Relaxed surfaces of MnSe (F-43m)

Miller indices refer to the conventional cell with roughly a = 5.8 Å. A slab's termination, or an adsorbate's site, needn't be the most stable one. Unless it was free, the lattice is the bulk crystal's, which may come from another functional.

A (110) slab (12 Mn and 12 Se atoms), relaxed in r2SCAN+rVV10:
24
Lattice="7.1322 0 0 2.4223 6.7083 0 0 0 24.5258" pbc="T T F"
Se 7.193 2.536 6.957
Se 4.838 5.89 6.957
Mn 0.329 0.202 7.701
Mn 5.106 3.556 7.701
Mn 8.237 3.303 9.085
Mn 5.882 6.657 9.085
Se 3.484 2.462 9.235
Se 8.261 5.816 9.235
Se 7.072 2.459 11.187
Se 4.717 5.813 11.187
Mn 4.692 3.291 11.291
Mn 9.469 6.646 11.291
Mn 8.258 3.291 13.235
Mn 5.903 6.646 13.235
Se 3.506 2.459 13.339
Se 8.283 5.813 13.339
Se 7.05 2.462 15.291
Se 4.695 5.816 15.291
Mn 4.671 3.303 15.441
Mn 9.448 6.657 15.441
Mn 3.895 0.202 16.825
Mn 1.54 3.556 16.825
Se 3.627 2.536 17.569
Se 8.404 5.89 17.569

A (331) slab (32 Mn and 32 Se atoms), relaxed in r2SCAN+rVV10 with the first 32 atoms held:
64
Lattice="8.1967 0 0 0 17.9846 0 0 0 23.9237" pbc="T T F"
Mn 0 3.816 9.8
Mn 4.098 3.816 9.8
Mn 2.049 12.808 9.8
Mn 6.147 12.808 9.8
Se 2.049 5.237 10.133
Se 6.147 5.237 10.133
Se 0 14.229 10.133
Se 4.098 14.229 10.133
Mn 2.049 0.507 11.13
Mn 6.147 0.507 11.13
Mn 0 9.499 11.13
Mn 4.098 9.499 11.13
Se 0 1.928 11.463
Se 4.098 1.928 11.463
Se 2.049 10.92 11.463
Se 6.147 10.92 11.463
Mn 2.049 6.191 12.461
Mn 6.147 6.191 12.461
Mn 0 15.183 12.461
Mn 4.098 15.183 12.461
Se 0 7.611 12.793
Se 4.098 7.611 12.793
Se 2.049 16.604 12.793
Se 6.147 16.604 12.793
Mn 0 2.882 13.791
Mn 4.098 2.882 13.791
Mn 2.049 11.874 13.791
Mn 6.147 11.874 13.791
Se 2.049 4.303 14.123
Se 6.147 4.303 14.123
Se 0 13.295 14.123
Se 4.098 13.295 14.123
Se 4.052 3.121 7.403
Se 8.151 3.121 7.403
Se 2.095 12.114 7.403
Se 6.194 12.114 7.403
Mn 1.983 1.948 8.015
Mn 6.081 1.948 8.015
Mn 0.066 10.94 8.015
Mn 4.165 10.94 8.015
Se 4.029 8.557 8.744
Se 8.127 8.557 8.744
Se 2.118 17.549 8.744
Se 6.217 17.549 8.744
Mn 1.958 7.646 9.813
Mn 6.057 7.646 9.813
Mn 0.091 16.638 9.813
Mn 4.189 16.638 9.813
Mn 4.047 8.72 15.242
Mn 8.145 8.72 15.242
Mn 2.101 17.712 15.242
Mn 6.199 17.712 15.242
Se 0.035 1.085 15.438
Se 4.133 1.085 15.438
Se 2.014 10.078 15.438
Se 6.113 10.078 15.438
Mn 2.049 5.958 16.002
Mn 6.147 5.958 16.002
Mn 0 14.95 16.002
Mn 4.099 14.95 16.002
Se 4.083 6.869 16.929
Se 8.181 6.869 16.929
Se 2.064 15.861 16.929
Se 6.163 15.861 16.929

A (331) slab (32 Mn and 32 Se atoms), relaxed in r2SCAN+rVV10 with the first 24 atoms held:
64
Lattice="8.1967 0 0 0 17.9846 0 0 0 25.2539" pbc="T T F"
Mn 2.049 8.058 11.13
Mn 6.147 8.058 11.13
Mn 0 17.051 11.13
Mn 4.098 17.051 11.13
Se 2.049 0.487 11.463
Se 6.147 0.487 11.463
Se 0 9.479 11.463
Se 4.098 9.479 11.463
Mn 0 4.75 12.461
Mn 4.098 4.75 12.461
Mn 2.049 13.742 12.461
Mn 6.147 13.742 12.461
Se 2.049 6.171 12.793
Se 6.147 6.171 12.793
Se 0 15.163 12.793
Se 4.098 15.163 12.793
Mn 2.049 1.441 13.791
Mn 6.147 1.441 13.791
Mn 0 10.433 13.791
Mn 4.098 10.433 13.791
Se 0 2.862 14.123
Se 4.098 2.862 14.123
Se 2.049 11.854 14.123
Se 6.147 11.854 14.123
Se 2.078 1.626 7.351
Se 6.176 1.626 7.351
Mn 0.049 0.511 8.04
Mn 4.148 0.511 8.04
Se 2.087 7.324 8.738
Se 6.185 7.324 8.738
Se 4.031 16.096 8.758
Se 8.129 16.096 8.758
Mn 0.055 6.086 9.256
Mn 4.154 6.086 9.256
Mn 2.017 2.396 9.726
Mn 6.115 2.396 9.726
Mn 1.961 15.282 9.892
Mn 6.059 15.282 9.892
Se 4.074 3.749 10.128
Se 8.173 3.749 10.128
Se 2.125 12.826 10.078
Se 6.223 12.826 10.078
Mn 0.095 11.842 11.085
Mn 4.193 11.842 11.085
Mn 2.059 7.293 15.161
Mn 6.157 7.293 15.161
Mn 4.085 16.104 15.274
Mn 8.183 16.104 15.274
Se 2.042 17.515 15.416
Se 6.14 17.515 15.416
Se 4.089 8.709 15.478
Se 8.188 8.709 15.478
Mn 2.083 13.345 16.116
Mn 6.182 13.345 16.116
Mn 4.089 4.052 16.497
Mn 8.187 4.052 16.497
Se 2.051 5.38 16.734
Se 6.149 5.38 16.734
Se 0.02 14.321 17.004
Se 4.119 14.321 17.004
Mn 2.103 1.425 17.125
Mn 6.201 1.425 17.125
Se 0.039 2.168 18.181
Se 4.137 2.168 18.181

A (221) slab (24 Mn and 24 Se atoms), relaxed in r2SCAN+rVV10 with the first 20 atoms held:
48
Lattice="8.1967 0 0 4.0983 12.3728 0 0 0 25.3975" pbc="T T F"
Se 4.098 3.452 10.524
Se 8.197 3.452 10.524
Mn 4.098 11.015 11.007
Mn 8.197 11.015 11.007
Se 2.049 0.019 11.49
Se 6.147 0.019 11.49
Mn 6.147 7.583 11.974
Mn 10.246 7.583 11.974
Se 4.098 8.96 12.457
Se 8.197 8.96 12.457
Mn 4.098 4.15 12.94
Mn 8.197 4.15 12.94
Se 2.049 5.527 13.424
Se 6.147 5.527 13.424
Mn 2.049 0.718 13.907
Mn 6.147 0.718 13.907
Se 4.098 2.094 14.391
Se 8.197 2.094 14.391
Mn 4.098 9.658 14.874
Mn 8.197 9.658 14.874
Se 2.092 1.585 7.575
Se 6.19 1.585 7.575
Mn 4.162 0.367 8.099
Mn 8.26 0.367 8.099
Se 4.033 10.286 8.553
Se 8.131 10.286 8.553
Se 6.245 6.869 9.529
Se 10.344 6.869 9.529
Mn 6.06 9.332 9.597
Mn 10.158 9.332 9.597
Mn 2.042 2.106 10.011
Mn 6.14 2.106 10.011
Mn 4.219 5.888 10.593
Mn 8.317 5.888 10.593
Se 6.152 11.034 15.279
Se 10.25 11.034 15.279
Mn 6.149 6.323 15.962
Mn 10.247 6.323 15.962
Se 4.088 7.672 16.264
Se 8.186 7.672 16.264
Mn 4.092 2.932 16.897
Mn 8.19 2.932 16.897
Se 2.053 4.236 17.248
Se 6.152 4.236 17.248
Mn 2.103 0.163 17.31
Mn 6.201 0.163 17.31
Se 4.138 0.9 18.378
Se 8.237 0.9 18.378

A (211) slab (20 Mn and 20 Se atoms), relaxed in r2SCAN+rVV10 with the first 12 atoms held:
40
Lattice="8.1967 0 0 4.0983 10.0627 0 0 0 26.1668" pbc="T T F"
Se 4.098 0.918 11.895
Se 8.197 0.918 11.895
Mn 4.098 3.434 11.895
Mn 8.197 3.434 11.895
Se 2.049 4.28 13.083
Se 6.147 4.28 13.083
Mn 6.147 6.796 13.083
Mn 10.246 6.796 13.083
Mn 4.098 0.095 14.272
Mn 8.197 0.095 14.272
Se 4.098 7.642 14.272
Se 8.197 7.642 14.272
Se 8.15 7.366 6.997
Mn 8.223 9.592 7.813
Se 1.926 0.67 8.225
Se 6.31 0.655 8.24
Mn 2.003 2.924 8.992
Mn 6.132 2.917 9.017
Mn 8.198 6.786 9.28
Se 8.176 4.241 9.511
Se 4.073 4.254 9.459
Mn 4.107 6.7 9.964
Mn 2.038 0.09 10.624
Mn 6.155 0.077 10.622
Se 6.235 7.628 10.719
Se 10.165 7.616 10.712
Mn 1.866 3.615 15.481
Mn 6.247 3.564 15.482
Se 2.075 0.941 15.568
Se 6.136 0.95 15.555
Se 4.079 4.311 16.505
Mn 8.116 6.646 16.703
Mn 4.061 6.844 16.695
Se 8.141 4.147 16.877
Mn 4.071 1.942 16.951
Mn 6.737 9.576 17.615
Mn 9.94 9.554 17.675
Se 10.215 7.219 18.003
Se 6.1 7.323 18.019
Se 4.186 0.729 19.05
